Relaxed structures from a DFT study of the reaction GaCH3(g) + H* → GaH(CH3)* (insertion in a surface bond) at a surface Al atom on H-covered AlN(0001)

They can include metastable forms and reference structures, such as a clean host or a free molecule. Learned potentials proposed many of the starting structures, and made any amorphous part.

A slab (Al48B3CF9GaH21N48), relaxed in r2SCAN+rVV10 with the first 45 atoms held:
131
Lattice="10.7519 0 0 -5.3759 9.3114 0 0 0 27.5" pbc="T T F"
F 3.006 1.156 6
F 8.248 2.026 6
F -0.502 3.026 6
F -2.37 4.259 6
F 2.872 5.129 6
F 4.874 6.13 6
F 3.006 7.363 6
F -2.504 8.233 6
F -0.502 9.234 6
B 3.584 0 6.457
B -1.792 3.104 6.457
B 3.584 6.208 6.457
H 8.96 0 6.987
H 0.896 1.552 6.987
H 6.272 1.552 6.987
H 3.584 3.104 6.987
H 0.896 4.656 6.987
H 6.272 4.656 6.987
H -1.792 6.208 6.987
H -4.48 7.76 6.987
H 0.896 7.76 6.987
N 3.584 0 7.997
N 8.96 0 7.997
N 0.896 1.552 7.997
N 6.272 1.552 7.997
N -1.792 3.104 7.997
N 3.584 3.104 7.997
N 0.896 4.656 7.997
N 6.272 4.656 7.997
N -1.792 6.208 7.997
N 3.584 6.208 7.997
N -4.48 7.76 7.997
N 0.896 7.76 7.997
Al 1.792 0 8.585
Al 7.168 0 8.585
Al -0.896 1.552 8.585
Al 4.48 1.552 8.585
Al 1.792 3.104 8.585
Al 7.168 3.104 8.585
Al -0.896 4.656 8.585
Al 4.48 4.656 8.585
Al -3.584 6.208 8.585
Al 1.792 6.208 8.585
Al -0.896 7.76 8.585
Al 4.48 7.76 8.585
N 7.166 0 10.462
N 9.855 1.548 10.474
N 4.486 1.554 10.464
N 1.792 3.102 10.461
N 7.163 3.103 10.478
N -0.899 4.661 10.474
N 4.484 4.654 10.473
N -3.583 6.209 10.462
N 1.789 6.213 10.474
N -0.892 7.753 10.468
N 4.483 7.764 10.478
N -3.589 9.307 10.464
Al 8.955 -0.001 11.092
Al 0.896 1.54 11.081
Al 6.268 1.549 11.097
Al -1.793 3.104 11.089
Al 3.593 3.098 11.08
Al 0.893 4.661 11.073
Al 6.274 4.659 11.092
Al -1.792 6.216 11.1
Al 3.585 6.208 11.089
Al -4.476 7.761 11.097
Al 0.889 7.764 11.099
Al -1.79 9.309 11.082
N 0.898 1.537 12.949
N 3.592 3.095 12.947
N 0.892 4.663 12.941
N 8.953 0.001 12.968
N 6.268 1.546 12.971
N -1.791 3.105 13.008
N 6.274 4.661 12.968
N -1.795 6.218 12.976
N 3.584 6.206 13.007
N -4.472 7.758 12.972
N 0.889 7.768 12.975
N -1.79 9.31 12.965
Al 1.794 3.1 13.527
Al 7.162 0.001 13.626
Al -0.877 1.525 13.567
Al 4.476 1.542 13.609
Al 7.133 3.101 13.576
Al 4.492 4.622 13.571
Al -0.883 4.689 13.567
Al -3.582 6.211 13.626
Al 1.759 6.214 13.565
Al -0.902 7.771 13.63
Al 4.5 7.787 13.576
Al -3.57 9.305 13.606
N 1.781 3.103 15.358
N 1.785 0.005 15.478
N 7.169 0.001 15.487
N -0.88 1.546 15.477
N 4.481 1.565 15.476
N 7.162 3.112 15.469
N 4.478 4.636 15.476
N -0.872 4.662 15.472
N -3.584 6.207 15.488
N 1.779 6.19 15.468
N -0.896 7.763 15.5
N 4.477 7.769 15.469
Al -1.792 3.108 15.726
Al 3.585 6.207 15.727
Al 0.934 1.57 16.046
Al 3.546 3.08 16.106
Al 0.925 4.613 16.069
Al 3.584 0.011 16.168
Al 6.263 1.544 16.17
Al 6.281 4.672 16.177
Al -1.798 6.224 16.179
Al -4.468 7.76 16.172
Al 0.888 7.772 16.177
Al 3.564 9.31 16.179
H 1.072 1.831 17.693
H 1.104 4.374 17.704
H 3.537 0.088 17.757
H 9.027 0.053 17.758
H 6.286 1.611 17.753
H 6.191 4.626 17.758
H -1.752 6.073 17.757
H 1 7.654 17.754
H 6.211 7.772 17.753
Ga 2.409 2.994 18.338
C 1.961 2.965 20.231
H 0.884 3.014 20.384
H 2.34 2.04 20.667
H 2.434 3.808 20.735

A slab (Al48B3CF9GaH21N48), relaxed in r2SCAN+rVV10 with the first 45 atoms held:
131
Lattice="10.7519 0 0 -5.3759 9.3114 0 0 0 27.5" pbc="T T F"
F 3.006 1.156 6
F 8.248 2.026 6
F -0.502 3.026 6
F -2.37 4.259 6
F 2.872 5.129 6
F 4.874 6.13 6
F 3.006 7.363 6
F -2.504 8.233 6
F -0.502 9.234 6
B 3.584 0 6.457
B -1.792 3.104 6.457
B 3.584 6.208 6.457
H 8.96 0 6.987
H 0.896 1.552 6.987
H 6.272 1.552 6.987
H 3.584 3.104 6.987
H 0.896 4.656 6.987
H 6.272 4.656 6.987
H -1.792 6.208 6.987
H -4.48 7.76 6.987
H 0.896 7.76 6.987
N 3.584 0 7.997
N 8.96 0 7.997
N 0.896 1.552 7.997
N 6.272 1.552 7.997
N -1.792 3.104 7.997
N 3.584 3.104 7.997
N 0.896 4.656 7.997
N 6.272 4.656 7.997
N -1.792 6.208 7.997
N 3.584 6.208 7.997
N -4.48 7.76 7.997
N 0.896 7.76 7.997
Al 1.792 0 8.585
Al 7.168 0 8.585
Al -0.896 1.552 8.585
Al 4.48 1.552 8.585
Al 1.792 3.104 8.585
Al 7.168 3.104 8.585
Al -0.896 4.656 8.585
Al 4.48 4.656 8.585
Al -3.584 6.208 8.585
Al 1.792 6.208 8.585
Al -0.896 7.76 8.585
Al 4.48 7.76 8.585
N 7.17 0.002 10.461
N 9.856 1.547 10.478
N 4.483 1.553 10.475
N 1.792 3.103 10.459
N 7.165 3.102 10.476
N 4.486 4.649 10.465
N -0.896 4.659 10.475
N -3.583 6.21 10.461
N 1.783 6.209 10.465
N -0.896 7.757 10.475
N 4.485 7.769 10.464
N -3.588 9.309 10.478
Al 3.583 0 11.094
Al 0.895 1.55 11.086
Al 6.273 1.551 11.093
Al -1.792 3.103 11.094
Al 3.586 3.106 11.084
Al 0.896 4.658 11.084
Al 6.274 4.657 11.087
Al -1.793 6.208 11.093
Al 3.587 6.212 11.067
Al 0.897 7.762 11.087
Al 6.265 7.757 11.1
Al 3.585 9.304 11.1
N 3.587 6.213 12.942
N 3.583 0.002 13.013
N 0.896 1.552 12.96
N 6.271 1.551 12.971
N -1.79 3.104 13.013
N 3.582 3.107 12.956
N 0.9 4.655 12.955
N 6.279 4.662 12.956
N -1.792 6.207 12.971
N 0.898 7.769 12.956
N 6.261 7.751 12.977
N 3.582 9.298 12.977
Al 9.869 1.517 13.577
Al 4.49 1.584 13.578
Al 1.793 3.105 13.583
Al 7.136 3.109 13.579
Al -0.873 4.681 13.578
Al 4.483 4.668 13.563
Al 1.801 6.217 13.563
Al 7.166 6.207 13.618
Al -0.875 7.735 13.579
Al 4.47 7.743 13.629
Al -3.621 9.305 13.577
Al 1.793 9.31 13.618
N 1.794 3.108 15.447
N 4.499 4.649 15.41
N 1.776 6.221 15.41
N 1.771 0.002 15.471
N 7.16 0.005 15.478
N -0.884 1.534 15.47
N 4.469 1.574 15.494
N 7.163 3.101 15.478
N -0.871 4.658 15.494
N -3.576 6.203 15.478
N 4.466 7.735 15.512
N -0.896 7.753 15.478
Al 3.572 -0.001 15.735
Al -1.787 3.093 15.735
Al 3.575 3.157 16.078
Al 0.946 4.675 16.077
Al 6.258 4.672 16.14
Al 3.559 6.165 16.11
Al 0.917 7.755 16.14
Al 6.282 1.536 16.18
Al 0.907 1.571 16.156
Al -1.811 6.208 16.18
Al 6.262 7.736 16.178
Al 3.568 9.291 16.178
H 0.945 1.638 17.741
H 3.468 3.359 17.721
H 6.168 4.634 17.729
H 1.174 4.683 17.72
H 0.93 7.656 17.729
H 8.949 0.067 17.76
H 6.215 1.562 17.762
H -1.755 6.163 17.762
H -4.417 7.783 17.76
Ga 2.969 5.15 18.321
C 2.763 4.802 20.222
H 2.241 3.862 20.393
H 3.747 4.756 20.689
H 2.197 5.615 20.677

A slab (Al48B3CF9GaH21N48), relaxed in r2SCAN+rVV10 with the first 45 atoms held:
131
Lattice="10.7519 0 0 -5.3759 9.3114 0 0 0 27.5" pbc="T T F"
F 3.006 1.156 6
F 8.248 2.026 6
F -0.502 3.026 6
F -2.37 4.259 6
F 2.872 5.129 6
F 4.874 6.13 6
F 3.006 7.363 6
F -2.504 8.233 6
F -0.502 9.234 6
B 3.584 0 6.457
B -1.792 3.104 6.457
B 3.584 6.208 6.457
H 8.96 0 6.987
H 0.896 1.552 6.987
H 6.272 1.552 6.987
H 3.584 3.104 6.987
H 0.896 4.656 6.987
H 6.272 4.656 6.987
H -1.792 6.208 6.987
H -4.48 7.76 6.987
H 0.896 7.76 6.987
N 3.584 0 7.997
N 8.96 0 7.997
N 0.896 1.552 7.997
N 6.272 1.552 7.997
N -1.792 3.104 7.997
N 3.584 3.104 7.997
N 0.896 4.656 7.997
N 6.272 4.656 7.997
N -1.792 6.208 7.997
N 3.584 6.208 7.997
N -4.48 7.76 7.997
N 0.896 7.76 7.997
Al 1.792 0 8.585
Al 7.168 0 8.585
Al -0.896 1.552 8.585
Al 4.48 1.552 8.585
Al 1.792 3.104 8.585
Al 7.168 3.104 8.585
Al -0.896 4.656 8.585
Al 4.48 4.656 8.585
Al -3.584 6.208 8.585
Al 1.792 6.208 8.585
Al -0.896 7.76 8.585
Al 4.48 7.76 8.585
N -0.892 1.547 10.477
N 4.481 1.557 10.467
N 1.791 3.102 10.459
N 7.165 3.105 10.475
N -0.893 4.662 10.476
N 4.482 4.654 10.475
N -3.583 6.21 10.462
N 1.787 6.21 10.478
N -0.892 7.751 10.465
N 4.483 7.764 10.477
N -3.593 9.309 10.465
N 1.791 9.31 10.458
Al 8.955 0 11.09
Al 0.902 1.546 11.094
Al 6.27 1.548 11.084
Al -1.787 3.104 11.084
Al 3.583 3.101 11.086
Al 0.898 4.654 11.088
Al 6.274 4.66 11.085
Al -1.791 6.214 11.097
Al 3.583 6.211 11.089
Al -4.477 7.763 11.099
Al 0.889 7.763 11.098
Al -1.796 9.304 11.074
N 8.948 0.001 12.966
N 0.91 1.547 12.97
N 6.271 1.547 12.953
N -1.783 3.105 12.996
N 3.579 3.102 12.957
N 0.903 4.651 12.962
N 6.273 4.661 12.961
N -1.797 6.214 12.973
N 3.583 6.212 13.005
N -4.474 7.759 12.975
N 0.886 7.771 12.975
N -1.799 9.298 12.951
Al 7.145 3.098 13.544
Al 7.157 0.006 13.623
Al -0.871 1.522 13.565
Al 4.47 1.534 13.558
Al 1.794 3.098 13.611
Al 4.49 4.632 13.554
Al -0.876 4.689 13.57
Al -3.583 6.211 13.619
Al 1.756 6.216 13.572
Al -0.906 7.767 13.625
Al 4.497 7.793 13.577
Al -3.573 9.307 13.624
N 4.467 1.544 15.401
N 7.176 3.113 15.437
N 7.146 0.028 15.496
N -0.885 1.539 15.454
N 1.812 3.101 15.483
N -0.869 4.662 15.463
N 4.484 4.653 15.466
N 1.776 6.213 15.46
N 7.155 6.189 15.488
N -0.906 7.748 15.496
N 4.468 7.783 15.472
N -3.591 9.298 15.493
Al -1.771 3.103 15.7
Al 3.573 6.221 15.72
Al 3.584 0.004 16.139
Al 6.229 1.571 16.116
Al 3.598 3.066 16.059
Al 6.28 4.651 16.11
Al 8.93 0.02 16.173
Al 0.912 1.543 16.172
Al 0.919 4.643 16.17
Al -1.8 6.205 16.172
Al 0.878 7.777 16.177
Al 6.274 7.753 16.175
H 3.687 0.171 17.726
H 3.865 3.08 17.709
H 6.14 4.382 17.739
H 8.925 0.091 17.756
H 0.846 1.61 17.752
H 0.981 4.666 17.752
H -1.849 6.049 17.751
H 6.176 7.648 17.755
H 0.969 7.748 17.758
Ga 5.552 2.54 18.327
C 5.321 2.853 20.232
H 4.79 3.784 20.421
H 4.751 2.025 20.656
H 6.295 2.891 20.72

A slab (Al48B3CF9GaH21N48), relaxed in r2SCAN+rVV10 with the first 45 atoms held:
131
Lattice="10.7519 0 0 -5.3759 9.3114 0 0 0 27.5" pbc="T T F"
F 3.006 1.156 6
F 8.248 2.026 6
F -0.502 3.026 6
F -2.37 4.259 6
F 2.872 5.129 6
F 4.874 6.13 6
F 3.006 7.363 6
F -2.504 8.233 6
F -0.502 9.234 6
B 3.584 0 6.457
B -1.792 3.104 6.457
B 3.584 6.208 6.457
H 8.96 0 6.987
H 0.896 1.552 6.987
H 6.272 1.552 6.987
H 3.584 3.104 6.987
H 0.896 4.656 6.987
H 6.272 4.656 6.987
H -1.792 6.208 6.987
H -4.48 7.76 6.987
H 0.896 7.76 6.987
N 3.584 0 7.997
N 8.96 0 7.997
N 0.896 1.552 7.997
N 6.272 1.552 7.997
N -1.792 3.104 7.997
N 3.584 3.104 7.997
N 0.896 4.656 7.997
N 6.272 4.656 7.997
N -1.792 6.208 7.997
N 3.584 6.208 7.997
N -4.48 7.76 7.997
N 0.896 7.76 7.997
Al 1.792 0 8.585
Al 7.168 0 8.585
Al -0.896 1.552 8.585
Al 4.48 1.552 8.585
Al 1.792 3.104 8.585
Al 7.168 3.104 8.585
Al -0.896 4.656 8.585
Al 4.48 4.656 8.585
Al -3.584 6.208 8.585
Al 1.792 6.208 8.585
Al -0.896 7.76 8.585
Al 4.48 7.76 8.585
N 7.17 0.002 10.461
N 9.856 1.547 10.478
N 4.483 1.553 10.475
N 1.792 3.103 10.459
N 7.165 3.102 10.476
N 4.486 4.649 10.465
N -0.896 4.659 10.475
N -3.583 6.21 10.461
N 1.783 6.209 10.465
N -0.896 7.757 10.475
N 4.485 7.769 10.464
N -3.588 9.309 10.478
Al 3.583 0 11.094
Al 0.895 1.55 11.086
Al 6.273 1.551 11.093
Al -1.792 3.103 11.094
Al 3.586 3.106 11.084
Al 0.896 4.658 11.084
Al 6.274 4.657 11.087
Al -1.793 6.208 11.093
Al 3.587 6.212 11.067
Al 0.897 7.762 11.087
Al 6.265 7.757 11.1
Al 3.585 9.304 11.1
N 3.587 6.213 12.942
N 3.583 0.002 13.013
N 0.896 1.552 12.96
N 6.271 1.551 12.971
N -1.79 3.104 13.013
N 3.582 3.107 12.955
N 0.9 4.655 12.955
N 6.279 4.662 12.956
N -1.792 6.207 12.971
N 0.898 7.769 12.956
N 6.261 7.751 12.977
N 3.582 9.298 12.977
Al 9.869 1.517 13.577
Al 4.49 1.584 13.578
Al 1.793 3.105 13.583
Al 7.136 3.109 13.579
Al -0.873 4.681 13.578
Al 4.483 4.668 13.563
Al 1.801 6.217 13.563
Al 7.166 6.207 13.618
Al -0.875 7.735 13.579
Al 4.47 7.743 13.629
Al -3.621 9.305 13.577
Al 1.793 9.31 13.618
N 1.794 3.108 15.447
N 4.499 4.649 15.41
N 1.776 6.221 15.41
N 1.771 0.002 15.471
N 7.16 0.005 15.478
N -0.884 1.534 15.47
N 4.469 1.574 15.494
N 7.163 3.101 15.478
N -0.872 4.658 15.494
N -3.576 6.203 15.478
N 4.466 7.735 15.512
N -0.896 7.753 15.478
Al 3.572 -0.001 15.735
Al -1.787 3.093 15.735
Al 3.575 3.157 16.078
Al 0.946 4.675 16.076
Al 6.258 4.672 16.14
Al 3.559 6.165 16.11
Al 0.917 7.755 16.14
Al 6.282 1.536 16.18
Al 0.907 1.571 16.156
Al -1.811 6.208 16.18
Al 6.262 7.736 16.178
Al 3.568 9.291 16.178
H 0.945 1.638 17.741
H 3.468 3.359 17.721
H 6.168 4.634 17.729
H 1.174 4.683 17.72
H 0.93 7.656 17.729
H 8.949 0.067 17.76
H 6.215 1.562 17.762
H -1.755 6.163 17.762
H -4.417 7.783 17.76
Ga 2.969 5.15 18.321
C 2.76 4.804 20.222
H 2.257 3.854 20.393
H 3.742 4.78 20.695
H 2.174 5.606 20.671
